Relaxed structures: P63/mmc V2GaC(0001) on Pm-3m LaSn3(100)

15 cells of V2GaC(0001) on 5 of LaSn3(100), with [25-70] along [012]; the film is strained by +3.8% and −0.1% in the plane and −1.4% along its normal. The learned potential PET-MAD placed the film on the substrate, for up to three pairs of terminations. DFT then relaxed up to 6 Å on each side of the interface, with the rest of the substrate held and the rest of the film rigid, and the same atoms of each slab alone.

The interface (30 C, 30 Ga, 15 La, 45 Sn and 60 V atoms), relaxed in r2SCAN+rVV10:
180
Lattice="4.7812 9.5623 0 -9.5623 4.7812 0 0 0 38.4" pbc="T T F"
Sn -2.404 2.389 6.942
La -4.792 4.783 6.943
La -0.011 4.783 6.943
Sn -7.185 7.17 6.942
Sn -2.404 7.17 6.942
Sn 2.377 7.17 6.942
La -4.792 9.564 6.943
La -0.011 9.564 6.943
La 4.77 9.564 6.943
Sn -2.404 11.951 6.942
Sn -4.78 2.393 9.201
Sn 0.001 2.393 9.201
Sn -7.172 4.785 9.199
Sn -2.39 4.785 9.199
Sn 2.391 4.785 9.199
Sn -4.78 7.175 9.201
Sn 0.001 7.175 9.201
Sn -2.39 9.566 9.199
Sn 2.391 9.566 9.199
Sn -4.78 11.956 9.201
La 0 0 11.538
Sn -2.391 2.391 11.538
La -4.781 4.781 11.538
La 0 4.781 11.538
Sn -7.172 7.172 11.538
Sn -2.391 7.172 11.538
Sn 2.391 7.172 11.538
La -4.781 9.562 11.538
La 0 9.562 11.538
Sn -2.391 11.953 11.538
Sn -4.781 2.391 13.928
Sn 0 2.391 13.928
Sn -7.172 4.781 13.928
Sn -2.391 4.781 13.928
Sn 2.391 4.781 13.928
Sn -4.781 7.172 13.928
Sn 0 7.172 13.928
Sn -2.391 9.562 13.928
Sn 2.391 9.562 13.928
Sn -4.781 11.953 13.928
Sn -2.401 2.411 16.151
Sn -7.167 7.201 16.167
Sn -2.399 7.167 16.187
Sn 2.434 7.189 16.211
Sn -2.388 11.937 16.198
La -9.524 4.806 16.286
La -4.823 4.848 16.338
La 0.02 4.77 16.334
La 0.046 9.543 16.373
La -4.798 9.578 16.375
Sn 0.153 2.526 18.836
Sn 2.374 4.794 18.832
Sn 2.701 9.865 18.817
Sn -4.832 12.063 18.833
Sn -2.974 3.589 18.922
Sn -7.2 5.02 18.853
Sn -4.913 7.221 18.876
Sn 0.756 7.413 18.886
Sn -2.087 8.579 18.946
Sn -1.084 11.688 18.926
V -1.593 2.102 21.053
V 0.35 4.351 21.062
V -5.422 5.625 21.129
V 2.273 6.558 21.091
V 4.183 8.794 21.127
V 1.289 9.421 21.12
V -2.531 12.922 21.118
V -4.446 2.724 21.178
V -2.518 5.008 21.157
V -8.242 6.231 21.158
V -0.657 7.221 21.169
V -3.494 7.842 21.175
V -6.309 8.459 21.154
V -1.569 10.115 21.195
V -4.426 10.709 21.152
C -1.258 3.808 22.13
C 0.664 6.041 22.147
C -7.959 7.957 22.144
C 2.566 8.271 22.15
C -0.303 0.945 22.152
C -4.125 4.45 22.166
C -6.998 5.059 22.218
C -2.237 6.691 22.224
C -5.09 7.285 22.241
C -0.314 8.9 22.195
C -3.17 9.541 22.217
C -6.032 10.173 22.179
C 1.608 11.123 22.167
C -4.136 12.398 22.196
C -1.263 11.792 22.25
V -0.01 2.647 23.237
V 1.906 4.867 23.248
V 2.878 9.975 23.247
V -2.844 3.264 23.255
V -5.725 3.917 23.29
V -8.612 4.539 23.279
V -0.936 5.497 23.259
V -3.819 6.128 23.292
V -6.701 6.779 23.296
V 0.976 7.723 23.26
V -1.904 8.376 23.303
V -4.782 9.006 23.299
V 0.023 10.593 23.298
V -2.871 11.245 23.299
V -5.747 11.879 23.27
Ga -1.604 2.096 25.333
Ga -4.458 2.737 25.342
Ga 0.307 4.322 25.333
Ga -2.547 4.953 25.338
Ga -8.322 6.244 25.336
Ga 2.214 6.549 25.338
Ga -0.633 7.185 25.341
Ga -6.399 8.478 25.343
Ga 4.121 8.789 25.339
Ga 1.279 9.421 25.339
Ga -4.489 10.713 25.346
Ga -2.563 12.942 25.35
Ga -5.441 5.609 25.351
Ga -3.523 7.827 25.354
Ga -1.606 10.074 25.353
V 0.009 2.636 27.398
V -2.86 3.273 27.398
V -5.729 3.911 27.398
V -8.597 4.548 27.398
V 1.921 4.867 27.398
V -0.948 5.504 27.398
V -3.816 6.142 27.398
V -6.685 6.779 27.398
V 0.965 7.736 27.398
V -1.904 8.373 27.398
V -4.772 9.011 27.398
V 2.877 9.967 27.398
V 0.009 10.604 27.398
V -2.86 11.242 27.398
V -5.729 11.879 27.398
C -0.304 0.939 28.474
C -1.26 3.807 28.474
C -4.129 4.445 28.474
C -6.998 5.082 28.474
C 0.652 6.039 28.474
C -2.217 6.676 28.474
C -5.085 7.314 28.474
C -7.954 7.951 28.474
C 2.565 8.27 28.474
C -0.304 8.907 28.474
C -3.173 9.545 28.474
C -6.042 10.182 28.474
C 1.608 11.139 28.474
C -1.26 11.776 28.474
C -4.129 12.414 28.474
V -1.569 2.109 29.548
V -4.438 2.747 29.548
V 0.343 4.341 29.548
V -2.526 4.978 29.548
V -5.394 5.616 29.548
V -8.263 6.253 29.548
V 2.256 6.572 29.548
V -0.613 7.209 29.548
V -3.482 7.847 29.548
V -6.351 8.484 29.548
V 4.168 8.803 29.548
V 1.299 9.441 29.548
V -1.569 10.078 29.548
V -4.438 10.716 29.548
V -2.526 12.947 29.548
Ga 0.036 2.646 31.603
Ga -2.833 3.284 31.603
Ga -5.702 3.921 31.603
Ga -8.57 4.559 31.603
Ga 1.948 4.877 31.603
Ga -0.92 5.515 31.603
Ga -3.789 6.152 31.603
Ga -6.658 6.79 31.603
Ga 0.992 7.746 31.603
Ga -1.877 8.384 31.603
Ga -4.745 9.021 31.603
Ga 2.905 9.977 31.603
Ga 0.036 10.615 31.603
Ga -2.833 11.252 31.603
Ga -5.702 11.89 31.603

The strained slab of P63/mmc V2GaC(0001) alone (30 C, 30 Ga and 60 V atoms), relaxed in r2SCAN+rVV10:
120
Lattice="4.7812 9.5623 0 -9.5623 4.7812 0 0 0 24" pbc="T T F"
V -1.544 2.158 6.788
V -4.412 2.795 6.788
V 0.369 4.389 6.788
V -2.5 5.027 6.788
V -5.369 5.664 6.788
V -8.237 6.302 6.788
V 2.281 6.62 6.788
V -0.588 7.258 6.788
V -3.456 7.895 6.788
V -6.325 8.533 6.788
V 4.194 8.851 6.788
V 1.325 9.489 6.788
V -1.544 10.127 6.788
V -4.412 10.764 6.788
V -2.5 12.995 6.788
C -0.285 0.984 7.786
C -3.153 1.621 7.786
C -1.241 3.853 7.786
C -4.11 4.49 7.786
C -6.978 5.128 7.786
C 0.672 6.084 7.786
C -2.197 6.721 7.786
C -5.066 7.359 7.786
C -7.934 7.996 7.786
C 2.584 8.315 7.786
C -0.285 8.953 7.786
C -3.153 9.59 7.786
C -6.022 10.227 7.786
C -1.241 11.821 7.786
C -4.11 12.459 7.786
V 0.022 2.68 8.899
V -2.846 3.317 8.899
V -5.715 3.955 8.899
V -8.584 4.592 8.899
V 1.935 4.911 8.899
V -0.934 5.549 8.899
V -3.802 6.186 8.899
V -6.671 6.824 8.899
V 0.979 7.78 8.899
V -1.89 8.417 8.899
V -4.759 9.055 8.899
V 2.891 10.011 8.899
V 0.022 10.649 8.899
V -2.846 11.286 8.899
V -5.715 11.923 8.899
Ga -1.585 2.144 10.969
Ga -4.454 2.781 10.969
Ga 0.327 4.375 10.969
Ga -2.542 5.013 10.969
Ga -5.41 5.65 10.969
Ga -8.279 6.288 10.969
Ga 2.24 6.606 10.969
Ga -0.629 7.244 10.969
Ga -3.498 7.881 10.969
Ga -6.367 8.519 10.969
Ga 4.152 8.838 10.969
Ga 1.283 9.475 10.969
Ga -1.585 10.113 10.969
Ga -4.454 10.75 10.969
Ga -2.542 12.981 10.969
V 0.029 2.682 13.019
V -2.839 3.319 13.019
V -5.708 3.957 13.019
V -8.577 4.594 13.019
V 1.942 4.913 13.019
V -0.927 5.551 13.019
V -3.796 6.188 13.019
V -6.664 6.825 13.019
V 0.985 7.782 13.019
V -1.883 8.419 13.019
V -4.752 9.057 13.019
V 2.898 10.013 13.019
V 0.029 10.65 13.019
V -2.84 11.288 13.019
V -5.708 11.925 13.019
C -0.284 0.985 14.095
C -3.152 1.622 14.095
C -1.24 3.854 14.095
C -4.108 4.491 14.095
C -6.977 5.128 14.095
C 0.673 6.085 14.095
C -2.196 6.722 14.095
C -5.065 7.36 14.095
C -7.934 7.997 14.095
C 2.585 8.316 14.095
C -0.284 8.953 14.095
C -3.152 9.591 14.095
C -6.021 10.228 14.095
C -1.24 11.822 14.095
C -4.109 12.46 14.095
V -1.549 2.155 15.169
V -4.418 2.793 15.169
V 0.364 4.387 15.169
V -2.505 5.024 15.169
V -5.374 5.662 15.169
V -8.243 6.299 15.169
V 2.276 6.618 15.169
V -0.593 7.255 15.169
V -3.461 7.893 15.169
V -6.33 8.53 15.169
V 4.188 8.849 15.169
V 1.32 9.486 15.169
V -1.549 10.124 15.169
V -4.418 10.761 15.169
V -2.505 12.993 15.169
Ga 0.056 2.692 17.224
Ga -2.812 3.33 17.224
Ga -5.681 3.967 17.224
Ga -8.55 4.605 17.224
Ga 1.969 4.923 17.224
Ga -0.9 5.561 17.224
Ga -3.769 6.198 17.224
Ga -6.637 6.836 17.224
Ga 1.013 7.792 17.224
Ga -1.856 8.43 17.224
Ga -4.725 9.067 17.224
Ga 2.925 10.023 17.224
Ga 0.056 10.661 17.224
Ga -2.812 11.298 17.224
Ga -5.681 11.936 17.224

The interface (30 C, 30 Ga, 15 La, 45 Sn and 60 V atoms), relaxed in r2SCAN+rVV10:
180
Lattice="4.7812 9.5623 0 -9.5623 4.7812 0 0 0 38.4" pbc="T T F"
Sn -4.788 2.398 6.582
Sn -0.006 2.398 6.582
Sn -7.168 4.755 6.575
Sn -2.386 4.755 6.575
Sn -4.788 7.18 6.582
Sn -0.006 7.18 6.582
Sn -7.168 9.536 6.575
Sn -2.386 9.536 6.575
Sn 2.395 9.536 6.575
Sn -4.788 11.961 6.582
Sn -2.389 2.389 8.699
Sn -7.17 7.17 8.699
Sn -2.389 7.17 8.699
Sn 2.393 7.17 8.699
Sn -2.389 11.951 8.699
La -4.784 4.781 9.197
La -0.003 4.781 9.197
La -4.784 9.562 9.197
La -0.003 9.562 9.197
La 4.778 9.562 9.197
Sn -4.781 2.391 11.447
Sn 0 2.391 11.447
Sn -7.172 4.781 11.447
Sn -2.391 4.781 11.447
Sn 2.391 4.781 11.447
Sn -4.781 7.172 11.447
Sn 0 7.172 11.447
Sn -2.391 9.562 11.447
Sn 2.391 9.562 11.447
Sn -4.781 11.953 11.447
La 0 0 13.837
Sn -2.391 2.391 13.837
La -4.781 4.781 13.837
La 0 4.781 13.837
Sn -7.172 7.172 13.837
Sn -2.391 7.172 13.837
Sn 2.391 7.172 13.837
La -4.781 9.562 13.837
La 0 9.562 13.837
Sn -2.391 11.953 13.837
Sn 2.341 4.758 16.227
Sn -4.862 7.217 16.191
Sn 0.025 7.18 16.249
Sn 2.391 9.56 16.213
Sn -4.712 2.394 16.272
Sn -0.039 2.409 16.34
Sn -7.217 4.725 16.269
Sn -2.388 4.86 16.257
Sn -2.405 9.617 16.33
Sn -4.799 11.901 16.26
La -4.806 4.906 18.481
La -0.02 4.925 18.64
La 4.685 9.424 18.604
La -4.939 9.45 18.601
La 0.09 9.554 18.576
Sn -2.599 2.696 19.216
Sn -2.494 7.374 19.237
Sn -2.233 11.776 19.153
Sn -7.403 6.863 19.261
Sn 2.427 7.154 19.313
V -3.165 4.478 21.431
V -4.191 7.352 21.439
V -2.257 9.577 21.393
V -0.336 11.8 21.376
V -2.204 1.536 21.532
V -6.114 5.175 21.467
V -8.947 5.79 21.545
V -1.244 6.677 21.511
V -3.268 12.467 21.496
V -0.351 3.798 21.56
V 1.536 6.054 21.581
V -7.032 8.06 21.555
V 3.459 8.315 21.569
V 0.682 8.875 21.568
V -5.16 10.253 21.57
C -4.815 3.949 22.433
C -7.683 4.593 22.529
C -2.898 6.187 22.493
C -5.777 6.831 22.534
C -0.994 8.407 22.502
C -3.852 9.048 22.495
C 0.916 10.63 22.502
C -1.948 11.286 22.472
C 0.935 2.681 22.601
C -1.966 3.271 22.553
C -0.05 5.495 22.619
C -6.731 9.712 22.626
C 3.812 9.99 22.629
C -4.828 11.932 22.588
C 1.887 7.732 22.655
V -3.586 2.768 23.591
V -6.395 3.407 23.586
V -1.68 4.994 23.642
V -4.501 5.627 23.589
V -2.601 7.882 23.596
V -5.426 8.502 23.647
V -0.709 10.119 23.584
V -3.519 10.734 23.621
V -0.685 2.139 23.687
V 1.229 4.363 23.699
V -7.358 6.28 23.651
V 3.156 6.603 23.706
V 0.242 7.234 23.688
V 2.171 9.475 23.688
V -4.482 13.617 23.663
Ga -2.321 1.616 25.713
Ga -0.405 3.842 25.725
Ga -3.282 4.455 25.7
Ga -6.103 5.093 25.694
Ga -8.979 5.749 25.725
Ga 1.52 6.067 25.736
Ga -1.374 6.695 25.71
Ga -4.195 7.319 25.697
Ga -7.055 7.963 25.722
Ga 3.45 8.307 25.733
Ga 0.542 8.946 25.711
Ga -2.29 9.563 25.696
Ga -5.13 10.193 25.718
Ga -0.395 11.793 25.69
Ga -3.22 12.426 25.701
V -0.682 2.136 27.767
V -3.55 2.774 27.767
V -6.419 3.411 27.767
V 1.231 4.367 27.767
V -1.638 5.005 27.767
V -4.506 5.642 27.767
V -7.375 6.28 27.767
V 3.143 6.599 27.767
V 0.275 7.236 27.767
V -2.594 7.874 27.767
V -5.463 8.511 27.767
V 2.187 9.467 27.767
V -0.682 10.105 27.767
V -3.55 10.742 27.767
V -4.506 13.611 27.767
C 0.918 2.67 28.843
C -1.951 3.308 28.843
C -4.819 3.945 28.843
C -7.688 4.583 28.843
C -0.038 5.539 28.843
C -2.907 6.177 28.843
C -5.776 6.814 28.843
C 1.874 7.77 28.843
C -0.994 8.408 28.843
C -3.863 9.045 28.843
C -6.732 9.683 28.843
C 3.787 10.002 28.843
C 0.918 10.639 28.843
C -1.951 11.277 28.843
C -4.819 11.914 28.843
V -2.26 1.61 29.917
V -0.347 3.841 29.917
V -3.216 4.479 29.917
V -6.085 5.116 29.917
V -8.953 5.753 29.917
V 1.565 6.072 29.917
V -1.303 6.71 29.917
V -4.172 7.347 29.917
V -7.041 7.985 29.917
V 3.478 8.303 29.917
V 0.609 8.941 29.917
V -2.26 9.578 29.917
V -5.128 10.216 29.917
V -0.347 11.81 29.917
V -3.216 12.447 29.917
Ga -0.654 2.147 31.971
Ga -3.523 2.784 31.971
Ga -6.392 3.422 31.971
Ga 1.258 4.378 31.971
Ga -1.611 5.015 31.971
Ga -4.479 5.653 31.971
Ga -7.348 6.29 31.971
Ga 3.17 6.609 31.971
Ga 0.302 7.246 31.971
Ga -2.567 7.884 31.971
Ga -5.436 8.521 31.971
Ga 2.214 9.478 31.971
Ga -0.654 10.115 31.971
Ga -3.523 10.753 31.971
Ga -4.479 13.621 31.971
